Relaxed point defects in BaAlBO4 (P21/c)

Each is one defect in a periodic cell, named by the atoms that it adds and removes. Nearby atoms may have rearranged, and its site needn't be the most stable one. Unless it was free, the lattice is the bulk crystal's, which may come from another functional.

One interstitial Ba atom (Al16B16Ba17O64, charge +2), loosely relaxed in r2SCAN:
113
Lattice="8.9096 -5.5057 -0.2702 8.9096 5.5057 -0.2702 -0.672 0 16.7534" pbc="T T T"
O 10.915 -0.928 -0.148
O 9.385 -4.569 0.001
O 9.345 0.993 0.067
O 2.044 -1.034 0.212
B 9.531 -0.482 0.342
O 12.385 0.92 0.276
O 3.385 0.957 0.302
B 9.585 4.987 0.356
B 11.995 -0.304 0.601
B 3.121 -0.276 0.78
O 12.512 -1.099 1.602
Ba 15.44 -0.639 1.568
O 9.379 -0.901 1.697
O 9.373 4.671 1.736
Ba 6.5 -0.637 1.771
Ba 10.725 -3.241 1.919
O 3.687 -0.871 1.88
Ba 10.851 2.381 1.876
Al 12.526 -0.633 3.35
Al 9.49 -0.498 3.415
O 13.849 0.5 3.468
Al 9.508 4.999 3.47
Al 3.649 -0.585 3.644
O 8.246 -4.842 3.74
O 8.216 0.659 3.655
O 11.051 0.205 3.786
O 4.99 0.51 3.805
O 6.51 -2.556 4.001
O 12.596 -2.259 4.002
O 6.496 2.976 4.001
O 9.336 -2.097 4.113
O 2.155 0.208 4.113
Al 13.93 2.121 4.15
O 9.33 3.39 4.12
O 3.708 -2.248 4.208
Al 8.06 -3.244 4.44
Al 8.044 2.239 4.388
Al 5.022 2.134 4.459
Ba 15.627 -0.421 5.791
O 13.887 1.661 5.874
Ba 6.683 -0.453 6.087
O 8.14 1.86 6.089
Ba 11.078 2.117 6.103
O 8.186 -3.559 6.154
Ba 11.1 -3.3 6.167
O 4.963 1.661 6.179
B 5.483 -3.153 7.24
B 5.496 2.379 7.239
O 14.016 -1.893 7.29
B 7.939 -3.26 7.536
B 7.946 2.226 7.459
O 5.083 -1.934 7.595
O 8.148 3.7 7.778
O 6.579 -3.789 7.919
O 8.086 -1.796 7.927
O 6.59 1.753 7.917
O 10.546 -1.706 8.344
O 9.056 1.781 8.318
O 10.601 3.754 8.254
O 9.034 -3.706 8.424
O 12.022 1.849 8.641
B 9.237 3.248 8.648
B 9.199 -2.242 8.779
B 11.67 3.093 8.942
B 11.641 -2.295 9.042
O 3.177 1.995 9.008
Ba 6.038 3.382 10.047
O 9.022 3.563 10.037
Ba 6.091 -2.205 10.093
O 12.122 -1.559 10.134
Ba 10.345 0.463 10.144
O 9.025 -1.93 10.177
O 3.278 -1.704 10.297
Ba 1.58 0.414 10.352
Al 9.059 3.246 11.731
Al 12.129 -2.149 11.798
Al 9.123 -2.269 11.892
Al 3.244 -2.139 12.01
O 13.364 2.152 11.968
O 7.786 -3.364 12.14
O 7.864 2.033 12.061
O 14.945 -0.207 12.162
O 4.562 2.246 12.179
O 10.625 2.719 12.338
O 10.675 -3.004 12.357
O 8.781 4.825 12.417
O 6.14 -0.225 12.53
O 8.999 -0.674 12.609
O 12.209 -0.665 12.747
O 3.37 -0.519 12.664
Al 13.467 0.563 12.686
Al 7.581 -4.969 12.765
Al 7.712 0.468 12.838
Al 4.656 0.638 12.861
Ba 6.521 3.225 14.329
O 13.496 1.076 14.407
O 7.797 -4.705 14.492
Ba 6.339 -2.343 14.476
O 7.858 0.947 14.535
Ba 1.632 -0.104 14.562
Ba 10.597 1.071 14.586
O 4.557 1.151 14.594
Ba 11.746 -2.481 15.124
B 14.069 0.336 15.419
B 5.125 0.399 15.641
O 13.707 -0.937 15.709
B 7.629 -5.034 15.881
O 4.736 -0.834 15.941
B 7.59 0.563 15.905
O 15.177 0.919 16.075
O 7.774 -0.91 16.201
O 7.871 4.499 16.183
O 6.221 1.038 16.29

One interstitial Ba atom (Al16B16Ba17O64, charge +1, atomic moments summing to 0.3 μB), loosely relaxed in r2SCAN:
113
Lattice="8.9096 -5.5057 -0.2702 8.9096 5.5057 -0.2702 -0.672 0 16.7534" pbc="T T T"
O 10.916 -0.982 -0.125
O 9.347 0.95 0.034
O 9.265 -4.529 0.138
B 9.534 -0.513 0.344
O 12.365 0.895 0.294
O 1.959 -0.942 0.379
O 3.387 0.981 0.356
B 9.495 5.028 0.479
B 11.988 -0.335 0.607
B 3.083 -0.228 0.866
Ba 15.394 -0.597 1.532
O 12.515 -1.111 1.628
O 9.38 -0.892 1.715
Ba 6.479 -0.628 1.753
Ba 10.81 2.383 1.83
O 9.27 4.647 1.838
Ba 10.719 -3.217 1.93
O 3.707 -0.861 1.918
Al 12.511 -0.636 3.368
Al 9.472 -0.486 3.425
O 13.832 0.498 3.5
Al 9.473 4.995 3.543
O 8.205 0.684 3.639
Al 3.631 -0.59 3.677
O 8.215 -4.839 3.797
O 11.036 0.204 3.805
O 4.969 0.509 3.857
O 6.474 -2.554 4.02
O 12.58 -2.257 4.035
O 9.293 -2.078 4.134
O 2.134 0.205 4.139
O 6.484 2.976 4.055
O 3.674 -2.253 4.238
Al 13.897 2.12 4.177
O 9.32 3.399 4.223
Al 8.034 2.237 4.429
Al 8.027 -3.234 4.46
Al 5.006 2.138 4.502
Ba 15.594 -0.413 5.807
O 13.857 1.664 5.903
Ba 6.661 -0.454 6.09
O 8.155 1.785 6.116
Ba 11.044 2.099 6.123
O 8.157 -3.564 6.168
Ba 11.055 -3.37 6.162
O 4.949 1.668 6.222
B 5.467 -3.144 7.262
O 14.03 -1.888 7.334
B 5.496 2.381 7.281
B 7.921 -3.259 7.548
B 7.958 2.207 7.474
O 5.088 -1.913 7.595
O 8.161 3.687 7.727
O 6.561 -3.781 7.938
O 8.082 -1.793 7.913
O 6.597 1.75 7.941
O 10.546 -1.718 8.302
O 10.594 3.78 8.267
O 9.018 -3.706 8.427
O 9.06 1.794 8.359
O 12.034 1.887 8.624
B 9.228 3.275 8.652
B 9.203 -2.237 8.76
O 3.137 1.949 8.936
B 11.7 3.141 8.916
B 11.657 -2.321 8.967
O 12.197 -1.582 10.021
O 8.955 3.638 10.015
Ba 6.149 -2.13 10.096
O 9.027 -1.913 10.15
Ba 10.428 0.455 10.15
Ba 6.112 3.421 10.077
O 3.372 -1.627 10.214
Ba 1.586 0.428 10.403
Al 12.186 -2.13 11.701
Al 9.107 3.253 11.711
Al 9.158 -2.244 11.865
Al 3.316 -2.14 11.912
O 13.476 2.186 11.887
O 10.701 2.612 12.042
O 7.894 2.056 12.072
O 4.591 2.242 12.126
O 7.85 -3.349 12.197
O 10.726 -2.95 12.248
O 15.032 -0.191 12.172
O 6.152 -0.22 12.419
O 8.881 4.854 12.393
O 9.021 -0.645 12.558
O 12.252 -0.603 12.56
O 3.407 -0.546 12.639
Al 13.528 0.59 12.61
Al 7.673 -4.968 12.81
Al 7.711 0.469 12.796
Al 4.675 0.638 12.821
O 13.477 1.084 14.333
Ba 6.342 -2.346 14.449
Ba 6.642 3.221 14.385
O 7.786 0.826 14.516
Ba 10.578 1.023 14.517
O 7.833 -4.755 14.554
Ba 1.706 -0.369 14.644
O 4.625 1.153 14.555
Ba 11.702 -2.537 15.018
B 14.024 0.342 15.359
O 13.668 -0.932 15.641
B 5.138 0.396 15.62
B 7.578 -5.019 15.946
O 4.723 -0.832 15.911
B 7.576 0.503 15.901
O 15.102 0.954 16.046
O 7.761 -0.966 16.236
O 6.221 1.009 16.317
O 7.779 4.532 16.321

O in place of one Ba atom (Al16B16Ba15O65, charge -2), relaxed in r2SCAN:
112
Lattice="8.9096 -5.5057 -0.2702 8.9096 5.5057 -0.2702 -0.672 0 16.7534" pbc="T T T"
O 11.027 -1.036 -0.115
O 9.363 -4.59 0.014
O 9.37 0.91 0.014
O 1.96 -1.078 0.146
B 9.62 -0.575 0.303
B 9.547 4.932 0.333
O 12.478 0.797 0.36
O 3.418 0.792 0.481
B 12.082 -0.448 0.625
B 3.063 -0.44 0.861
Ba 15.325 -0.583 1.488
O 12.582 -1.193 1.693
O 9.437 -0.946 1.657
O 9.309 4.607 1.717
Ba 10.818 -3.268 1.802
Ba 10.809 2.262 1.809
O 3.401 -1.067 2.023
Al 12.469 -0.69 3.408
Al 9.386 -0.592 3.364
Al 9.447 4.946 3.439
O 13.78 0.451 3.596
O 8.149 -4.932 3.738
Al 3.578 -0.673 3.709
O 10.972 0.112 3.796
O 8.251 0.604 3.868
O 4.825 0.465 4.032
O 12.553 -2.284 4.128
O 9.281 -2.194 4.102
O 6.446 2.933 4.063
O 9.279 3.35 4.135
O 2.063 0.145 4.188
Al 13.832 2.053 4.319
O 6.453 -2.688 4.401
O 3.619 -2.315 4.38
Al 8 2.209 4.439
Al 8.042 -3.349 4.494
Al 4.976 2.103 4.542
Ba 15.578 -0.465 5.766
Ba 6.634 -0.445 5.967
O 13.723 1.538 6.046
Ba 11.059 -3.457 6.105
Ba 10.954 2.029 6.11
O 8.311 -3.786 6.2
O 8.088 1.942 6.182
O 4.984 1.717 6.3
B 5.454 -3.199 7.283
O 14.053 -1.844 7.414
B 5.504 2.416 7.364
B 7.973 -3.326 7.522
O 5.129 -1.943 7.588
B 7.927 2.273 7.557
O 8.114 -1.831 7.756
O 6.596 -3.816 7.903
O 8.126 3.763 7.866
O 6.596 1.788 8.053
O 10.543 -1.698 8.261
O 10.599 3.819 8.259
O 9.064 1.855 8.402
O 9.009 -3.674 8.518
O 12.031 1.93 8.647
B 9.185 -2.181 8.701
B 9.247 3.33 8.708
B 11.661 -2.297 8.919
O 3.12 1.961 8.902
B 11.691 3.181 8.936
O 12.216 -1.541 9.947
Ba 6.146 -2.082 10.075
O 8.943 -1.731 10.056
Ba 6.182 3.559 10.097
O 9.064 3.683 10.093
Ba 10.466 0.515 10.192
O 3.334 -1.602 10.263
Ba 1.61 0.495 10.449
Al 12.198 -2.022 11.668
Al 9.14 -2.152 11.765
Al 9.17 3.333 11.805
Al 3.307 -2.011 12.01
O 7.904 -3.337 12.065
O 10.714 -2.857 12.079
O 15.061 -0.1 12.078
O 7.913 2.163 12.082
O 4.621 2.367 12.063
O 4.612 -3.154 12.199
O 10.739 2.671 12.204
O 12.249 -0.405 12.346
O 6.161 -0.096 12.403
O 9.018 -0.561 12.473
O 8.956 4.922 12.494
O 3.353 -0.353 12.597
Al 13.575 0.709 12.551
Al 7.703 -4.908 12.788
Al 7.734 0.566 12.797
Al 4.681 0.765 12.778
O 13.539 1.039 14.289
Ba 6.456 3.269 14.379
O 7.8 -4.643 14.509
O 7.882 0.96 14.496
O 4.658 1.344 14.485
Ba 10.754 0.706 14.602
Ba 6.242 -2.303 14.693
Ba 1.809 0.661 14.808
O 4.269 -0.642 15.411
B 14.058 0.326 15.363
B 5.091 0.482 15.489
O 13.683 -0.911 15.676
B 7.659 0.426 15.832
B 7.6 -5.016 15.89
O 8.012 -1.016 16.018
O 15.146 0.954 16.042
O 6.22 0.691 16.201
O 7.771 4.519 16.197
O 4.396 -1.755 16.358

O in place of one Al atom (Al15B16Ba16O65, charge +1), loosely relaxed in r2SCAN:
112
Lattice="8.9096 -5.5057 -0.2702 8.9096 5.5057 -0.2702 -0.672 0 16.7534" pbc="T T T"
O 10.853 -1.017 -0.083
O 9.384 -4.603 0.011
O 9.317 0.945 0.021
O 2.016 -1.028 0.089
B 9.565 4.917 0.14
O 12.334 0.846 0.24
B 9.5 -0.52 0.355
O 3.445 0.864 0.483
B 11.96 -0.381 0.575
B 3.059 -0.363 0.806
O 8.987 4.309 1.289
Ba 15.329 -0.72 1.471
O 12.501 -1.102 1.636
Ba 10.799 -3.166 1.731
O 9.304 -0.865 1.746
Ba 6.451 -0.665 1.722
Ba 10.72 2.324 1.786
O 3.485 -1.056 1.935
O 8.628 -4.705 3.392
Al 12.504 -0.603 3.351
Al 9.479 -0.513 3.459
O 13.868 0.483 3.475
Al 3.55 -0.653 3.634
O 0.723 -0.19 3.711
O 11.031 0.228 3.808
O 8.086 0.473 3.813
O 4.769 0.558 3.771
O 6.637 -2.727 4.022
O 6.53 2.899 4.027
O 12.637 -2.19 4.074
O 2.027 0.36 4.121
O 9.52 2.982 4.079
O 9.461 -2.087 4.211
Al 13.987 2.078 4.182
O 3.819 -2.208 4.348
Al 8.061 2.12 4.431
Al 8.233 -3.247 4.482
Al 5.003 2.145 4.469
Ba 15.626 -0.53 5.791
O 13.941 1.591 5.893
O 8.343 -3.848 6.101
Ba 6.647 -0.449 6.091
Ba 11.07 2.104 6.109
Ba 11.172 -3.192 6.236
O 4.961 1.633 6.186
O 8.125 1.842 6.169
B 5.569 -3.209 7.234
O 14.001 -1.925 7.296
B 5.481 2.341 7.267
B 8.06 -3.361 7.458
B 7.923 2.204 7.54
O 5.155 -1.997 7.595
O 8.231 -1.87 7.643
O 6.693 -3.826 7.868
O 8.083 3.68 7.853
O 6.552 1.707 7.961
O 10.54 3.753 8.302
O 9.116 -3.706 8.412
O 10.604 -1.684 8.368
O 9.005 1.784 8.436
O 12.036 1.903 8.65
B 9.227 -2.215 8.683
B 9.181 3.264 8.741
O 3.196 1.985 9.042
B 11.636 3.136 8.97
B 11.7 -2.287 9.063
O 8.879 -1.82 10.023
Ba 6.048 -2.204 10.11
O 12.23 -1.526 10.097
Ba 6.063 3.35 10.116
O 8.966 3.63 10.113
Ba 10.419 0.476 10.209
O 3.263 -1.665 10.311
Ba 1.56 0.447 10.452
Al 9.065 -2.199 11.741
Al 12.128 -2.069 11.795
Al 9.075 3.312 11.835
O 13.434 2.261 11.944
O 7.796 -3.358 12.045
Al 3.211 -2.111 12.046
O 10.624 -2.908 12.119
O 7.804 2.156 12.141
O 15.01 -0.165 12.201
O 4.517 2.277 12.219
O 10.629 2.592 12.224
O 6.091 -0.171 12.376
O 8.916 -0.608 12.457
O 12.205 -0.491 12.549
O 8.931 4.922 12.511
Al 13.52 0.652 12.642
O 3.285 -0.484 12.695
Al 7.659 -4.935 12.783
Al 7.647 0.535 12.79
Al 4.608 0.638 12.838
Ba 6.289 -2.247 14.411
O 13.525 1.131 14.366
Ba 6.219 3.149 14.373
O 7.84 -4.485 14.492
Ba 10.637 0.716 14.528
O 7.742 0.83 14.518
O 4.575 1.059 14.58
Ba 1.786 0.69 14.705
B 14.076 0.405 15.407
O 13.725 -0.836 15.741
B 5.095 0.378 15.675
B 7.608 -4.886 15.845
B 7.543 0.51 15.904
O 7.851 4.58 15.891
O 4.722 -0.855 16.018
O 15.195 1.02 16.065
O 7.714 -0.967 16.253
O 6.189 1.018 16.338

O in place of one Al atom (Al15B16Ba16O65, charge -3), loosely relaxed in r2SCAN:
112
Lattice="8.9096 -5.5057 -0.2702 8.9096 5.5057 -0.2702 -0.672 0 16.7534" pbc="T T T"
O 9.431 -4.532 -0.079
O 10.958 -1.118 -0.117
O 1.922 -1.099 0.014
O 9.426 0.864 0.075
B 9.58 -0.639 0.327
O 12.427 0.731 0.302
B 9.64 5.012 0.357
O 3.536 0.614 0.453
B 3.217 -0.704 0.627
B 12.042 -0.509 0.59
O 3.893 -1.653 1.254
Ba 15.337 -0.686 1.524
O 12.606 -1.255 1.618
O 9.329 -1.092 1.649
Ba 6.222 -0.745 1.78
O 9.662 4.854 1.786
Ba 11.01 -3.445 1.876
Ba 10.926 2.356 1.922
Al 12.533 -0.709 3.337
Al 9.437 -0.535 3.318
O 13.884 0.366 3.524
O 8.384 0.817 3.536
Al 9.412 5.09 3.495
O 8.022 -4.86 3.645
O 11.03 0.058 3.709
O 5.526 0.541 3.714
O 12.301 2.787 4.01
O 6.363 -2.646 4.123
O 12.588 -2.252 4.097
O 6.378 3.044 4.079
O 9.102 -1.999 4.211
O 3.157 0.576 4.185
Al 13.782 1.997 4.193
O 9.157 3.523 4.182
Al 7.963 -3.29 4.442
Al 4.887 1.962 4.424
Al 7.924 2.262 4.362
O 1.648 0.725 4.464
Ba 15.552 -0.532 5.688
Ba 6.519 -0.501 5.86
O 13.84 1.531 5.961
Ba 10.982 2.131 5.993
Ba 11.111 -3.193 6.092
O 8.088 1.818 6.085
O 8.154 -3.71 6.156
O 4.918 1.622 6.222
B 5.456 -3.234 7.264
O 13.988 -1.942 7.344
B 5.461 2.328 7.258
B 7.922 -3.323 7.508
B 7.908 2.175 7.455
O 5.068 -1.997 7.593
O 8.078 -1.833 7.815
O 8.113 3.669 7.774
O 6.566 1.712 7.947
O 6.57 -3.826 7.964
O 10.562 3.752 8.28
O 10.514 -1.698 8.379
O 9.016 1.768 8.359
O 9.006 -3.705 8.454
B 9.145 -2.23 8.733
O 12.015 1.883 8.715
B 9.194 3.238 8.657
B 11.633 -2.299 9.03
O 3.104 1.965 9.028
B 11.656 3.136 8.958
Ba 6.09 -2.098 10.011
O 12.209 -1.523 10.039
Ba 6.101 3.42 10.03
O 8.968 3.598 10.045
O 8.886 -1.847 10.114
Ba 10.397 0.476 10.176
O 3.305 -1.603 10.265
Ba 1.549 0.444 10.401
Al 12.19 -2.043 11.75
Al 9.124 -2.209 11.815
Al 9.135 3.282 11.756
O 13.498 2.311 11.902
Al 3.287 -2.044 12.005
O 10.704 -2.894 12.136
O 15.017 -0.14 12.07
O 7.891 2.116 12.085
O 4.599 2.323 12.129
O 7.901 -3.386 12.193
O 10.709 2.636 12.161
O 8.953 4.885 12.416
O 8.971 -0.63 12.54
O 12.227 -0.441 12.467
O 6.155 -0.124 12.473
Al 13.55 0.688 12.581
O 3.352 -0.412 12.66
Al 7.677 -5.011 12.789
Al 7.73 0.549 12.844
Al 4.668 0.725 12.862
O 13.552 1.151 14.309
Ba 6.44 -2.339 14.438
O 7.739 -4.884 14.52
O 7.939 0.97 14.534
Ba 6.479 3.259 14.497
O 4.641 1.286 14.563
Ba 10.734 0.724 14.656
Ba 1.813 0.717 14.82
B 14.089 0.423 15.374
B 5.218 0.445 15.536
O 4.856 -0.82 15.646
O 13.74 -0.831 15.638
B 7.681 0.503 15.901
B 7.588 -5.026 15.957
O 7.858 -0.98 16.088
O 15.164 1.063 16.069
O 6.306 1.002 16.269
O 7.71 4.56 16.455

O in place of one B atom (Al16B15Ba16O65, charge +1), loosely relaxed in r2SCAN:
112
Lattice="8.9096 -5.5057 -0.2702 8.9096 5.5057 -0.2702 -0.672 0 16.7534" pbc="T T T"
O 10.901 -1.073 -0.098
O 9.428 -4.562 -0.006
O 9.4 0.929 0.005
B 9.559 -0.549 0.313
O 12.369 0.789 0.314
B 9.543 4.978 0.339
O 3.437 -0.611 0.631
B 11.995 -0.456 0.596
O 3.485 0.687 0.745
Ba 15.325 -0.63 1.478
O 12.522 -1.203 1.649
O 9.335 -0.891 1.705
Ba 6.559 -0.724 1.704
O 9.462 4.666 1.717
Ba 10.723 2.236 1.803
Ba 10.69 -3.215 1.885
O 3.64 -1.303 1.91
Al 12.503 -0.669 3.364
Al 9.467 -0.525 3.425
Al 9.476 4.977 3.441
O 13.814 0.479 3.482
O 8.206 -4.872 3.684
Al 3.592 -0.598 3.661
O 4.904 0.527 3.652
O 8.196 0.636 3.68
O 11.025 0.173 3.8
O 6.486 -2.59 4.006
O 6.479 2.939 4.028
O 12.576 -2.272 4.068
O 9.298 -2.128 4.105
O 2.117 0.197 4.11
Al 13.9 2.099 4.149
O 9.306 3.374 4.101
O 3.692 -2.247 4.21
Al 8.038 -3.294 4.423
Al 4.991 2.104 4.435
Al 8.033 2.222 4.411
Ba 15.571 -0.449 5.788
O 13.849 1.654 5.877
Ba 6.728 -0.472 6.041
O 8.184 -3.644 6.128
O 4.969 1.565 6.14
O 8.19 1.845 6.114
Ba 11.054 2.13 6.146
Ba 11.084 -3.351 6.173
B 5.476 -3.136 7.218
O 13.991 -1.971 7.238
B 5.489 2.305 7.204
B 7.942 -3.278 7.499
O 5.094 -1.902 7.536
B 7.948 2.213 7.486
O 8.116 -1.801 7.808
O 8.105 3.691 7.79
O 6.568 -3.768 7.895
O 6.587 1.702 7.892
O 10.56 -1.722 8.313
O 10.555 3.788 8.287
O 9.018 -3.697 8.41
O 9.033 1.804 8.392
O 12.042 1.933 8.646
B 9.195 -2.218 8.722
B 9.192 3.285 8.7
B 11.658 -2.333 8.999
O 3.147 1.941 8.958
B 11.655 3.167 8.964
Ba 6.078 -2.141 10.071
O 8.957 -1.853 10.09
O 12.188 -1.601 10.057
Ba 6.061 3.326 10.065
O 8.952 3.65 10.069
Ba 10.453 0.468 10.18
O 3.277 -1.615 10.297
Ba 1.541 0.458 10.423
Al 9.106 -2.212 11.801
Al 12.148 -2.088 11.778
Al 9.1 3.297 11.781
O 13.464 2.27 11.905
Al 3.245 -2.094 12.019
O 7.834 -3.367 12.106
O 15.025 -0.176 12.143
O 7.833 2.142 12.092
O 10.661 -2.934 12.19
O 4.558 2.282 12.199
O 10.66 2.602 12.18
O 6.125 -0.16 12.426
O 8.955 -0.619 12.51
O 12.225 -0.481 12.48
O 8.959 4.899 12.488
Al 13.545 0.656 12.589
O 3.325 -0.481 12.716
Al 7.67 -4.971 12.778
Al 7.691 0.544 12.793
Al 4.641 0.661 12.86
O 13.555 1.142 14.318
Ba 6.364 -2.279 14.377
Ba 6.326 3.215 14.39
O 7.834 -4.648 14.504
Ba 10.707 0.663 14.518
O 7.828 0.901 14.508
O 4.599 1.131 14.6
Ba 1.758 0.561 14.662
B 14.091 0.429 15.379
B 5.189 0.419 15.639
O 13.73 -0.809 15.71
B 7.617 -4.937 15.883
B 7.619 0.536 15.878
O 4.842 -0.825 15.96
O 15.195 1.065 16.058
O 7.775 -0.951 16.193
O 6.272 1.057 16.317
O 7.715 4.57 16.26
O 9.96 4.284 16.409

O in place of one B atom (Al16B15Ba16O65, charge -1), loosely relaxed in r2SCAN:
112
Lattice="8.9096 -5.5057 -0.2702 8.9096 5.5057 -0.2702 -0.672 0 16.7534" pbc="T T T"
O 9.399 -4.704 -0.071
O 10.868 -1.074 -0.08
O 9.351 0.898 0.088
B 9.424 4.728 0.248
O 12.392 0.749 0.285
B 9.508 -0.577 0.352
B 11.962 -0.469 0.612
O 3.375 0.147 1.031
O 4.256 1.242 1.155
Ba 15.267 -0.647 1.383
Ba 10.884 2.392 1.642
O 12.464 -1.193 1.682
O 9.275 -0.989 1.71
Ba 6.422 -0.505 1.684
O 9.269 4.544 1.697
Ba 10.756 -3.34 1.752
O 3.736 -1.028 1.954
Al 12.461 -0.688 3.387
Al 9.439 -0.579 3.412
Al 9.415 4.922 3.391
O 13.779 0.456 3.515
O 8.157 -4.916 3.706
Al 3.572 -0.633 3.714
O 8.169 0.581 3.727
O 10.982 0.138 3.826
O 4.912 0.433 3.975
O 6.463 -2.617 4.076
O 12.564 -2.281 4.114
O 9.295 -2.172 4.14
O 2.057 0.149 4.087
O 6.458 2.888 4.056
Al 13.872 2.072 4.184
O 9.288 3.352 4.164
O 3.646 -2.301 4.251
Al 8.025 -3.328 4.429
Al 8.024 2.185 4.42
Al 4.97 2.092 4.525
Ba 15.583 -0.477 5.737
O 13.821 1.603 5.916
Ba 6.651 -0.452 6.03
O 8.195 -3.72 6.145
Ba 11.022 -3.402 6.129
O 8.152 1.827 6.142
Ba 11.016 2.089 6.097
O 4.94 1.654 6.266
B 5.462 -3.173 7.234
B 5.495 2.369 7.313
O 14.055 -1.891 7.357
B 7.937 -3.308 7.499
O 5.089 -1.932 7.545
B 7.948 2.216 7.512
O 8.103 -1.822 7.758
O 8.126 3.702 7.792
O 6.564 -3.792 7.906
O 6.599 1.732 7.971
O 10.575 3.804 8.244
O 10.534 -1.706 8.296
O 9.003 -3.689 8.446
O 9.059 1.817 8.393
O 12.035 1.937 8.628
B 9.168 -2.199 8.704
B 9.226 3.301 8.683
B 11.663 -2.312 8.94
O 3.107 1.947 8.905
B 11.67 3.183 8.923
O 12.25 -1.56 9.952
Ba 6.102 -2.102 10.056
O 8.893 -1.779 10.055
Ba 6.147 3.454 10.102
O 9.013 3.667 10.061
O 3.301 -1.587 10.246
Ba 10.477 0.479 10.176
Ba 1.579 0.483 10.466
Al 12.199 -2.064 11.677
Al 9.121 -2.189 11.762
O 13.516 2.283 11.793
Al 9.153 3.3 11.776
O 10.698 -2.88 12.006
Al 3.295 -2.082 11.967
O 7.884 -3.365 12.112
O 15.067 -0.142 12.066
O 7.89 2.139 12.068
O 4.591 2.291 12.091
O 10.72 2.611 12.158
O 12.275 -0.456 12.385
O 8.978 -0.607 12.499
O 6.15 -0.122 12.452
Al 13.588 0.689 12.524
O 8.993 4.885 12.49
O 3.377 -0.486 12.685
Al 7.721 -4.971 12.797
Al 7.723 0.563 12.811
Al 4.646 0.706 12.842
O 13.522 1.238 14.229
Ba 6.387 -2.274 14.403
Ba 6.378 3.261 14.399
O 7.703 -4.741 14.513
Ba 10.752 0.573 14.529
O 7.916 0.924 14.52
O 4.599 1.226 14.553
Ba 1.925 0.047 15.061
B 14.026 0.513 15.316
O 13.622 -0.729 15.568
B 5.154 0.475 15.586
B 7.514 -5.008 15.917
O 4.725 -0.755 15.868
B 7.632 0.536 15.878
O 15.087 1.154 16.043
O 7.757 -0.957 16.172
O 6.273 1.055 16.252
O 7.423 4.57 16.326
O 9.773 3.982 16.401

O in place of one B atom (Al16B15Ba16O65, charge -3), loosely relaxed in r2SCAN:
112
Lattice="8.9096 -5.5057 -0.2702 8.9096 5.5057 -0.2702 -0.672 0 16.7534" pbc="T T T"
O 10.908 -1.13 -0.085
O 9.337 -4.72 -0.029
O 9.423 0.855 0.013
O 12.411 0.72 0.209
B 9.524 -0.628 0.309
B 9.334 4.674 0.262
B 11.973 -0.479 0.598
O 4.179 1.385 0.633
O 3.531 0.128 1.164
Ba 15.203 -0.514 1.408
O 9.229 -1.028 1.642
Ba 10.912 2.389 1.612
Ba 10.945 -3.429 1.724
O 12.465 -1.124 1.721
Ba 6.07 -0.454 1.669
O 9.151 4.449 1.688
O 4.193 -2.07 2.853
Al 9.349 -0.627 3.347
Al 12.398 -0.515 3.401
Al 9.374 4.856 3.368
O 13.602 0.74 3.507
O 8.123 -4.96 3.7
O 8.061 0.514 3.7
O 10.85 0.193 3.774
O 4.754 0.652 3.811
Al 3.616 -0.69 3.852
O 2.028 0.065 3.949
O 6.503 2.941 4.047
O 9.354 -2.235 4.094
O 9.323 3.265 4.121
O 6.54 -2.553 4.224
O 12.642 -2.058 4.208
Al 4.845 -3.045 4.331
Al 8.057 -3.354 4.437
Al 8.03 2.122 4.402
Al 4.973 2.224 4.496
O 3.862 -1.753 5.239
Ba 15.457 -0.408 5.66
O 13.843 1.61 5.957
O 8.299 -3.817 6.139
Ba 11.042 -3.412 6.084
Ba 6.466 -0.5 6.056
O 8.134 1.758 6.124
Ba 11.087 2.114 6.125
O 4.949 1.72 6.225
B 5.496 -3.24 7.287
B 5.494 2.407 7.297
O 14.029 -1.867 7.371
B 7.989 -3.379 7.475
B 7.948 2.209 7.462
O 8.134 -1.877 7.698
O 8.142 3.704 7.704
O 5.159 -2.036 7.767
O 6.65 -3.885 7.904
O 6.584 1.765 7.962
O 10.551 -1.706 8.278
O 10.583 3.814 8.258
O 9.064 -3.711 8.446
O 9.045 1.83 8.382
B 9.21 3.315 8.637
B 9.181 -2.224 8.664
O 11.995 1.93 8.726
B 11.675 -2.307 8.926
O 3.118 1.949 8.909
B 11.664 3.197 8.96
O 12.263 -1.54 9.932
O 8.886 -1.799 10.021
O 8.96 3.706 10.008
Ba 6.131 -2.166 10.096
Ba 10.432 0.461 10.147
Ba 6.153 3.495 10.062
O 3.317 -1.545 10.253
Ba 1.587 0.483 10.478
Al 12.206 -2.053 11.648
Al 9.124 -2.201 11.727
Al 9.128 3.289 11.712
O 13.499 2.302 11.81
O 10.706 -2.862 11.967
Al 3.282 -2.058 11.968
O 7.885 2.102 11.979
O 7.905 -3.381 12.114
O 15.039 -0.111 12.066
O 4.588 2.289 12.058
O 10.7 2.604 12.066
O 12.255 -0.453 12.368
O 6.143 -0.143 12.416
O 8.92 4.846 12.437
O 8.963 -0.627 12.462
Al 13.553 0.703 12.525
O 3.367 -0.474 12.702
Al 7.716 -4.982 12.806
Al 7.713 0.55 12.762
Al 4.648 0.704 12.823
O 13.462 1.261 14.223
Ba 6.396 -2.299 14.396
Ba 6.426 3.269 14.391
O 7.664 -4.761 14.519
Ba 10.721 0.525 14.538
O 7.94 0.943 14.455
O 4.697 1.258 14.508
B 13.988 0.515 15.289
Ba 2.117 0.141 15.415
O 13.611 -0.741 15.498
B 5.226 0.493 15.544
O 4.788 -0.756 15.76
B 7.686 0.513 15.825
B 7.478 -5.011 15.93
O 7.834 -0.982 16.047
O 15.035 1.166 16.025
O 6.344 1.03 16.22
O 7.337 4.578 16.338
O 9.673 3.94 16.394
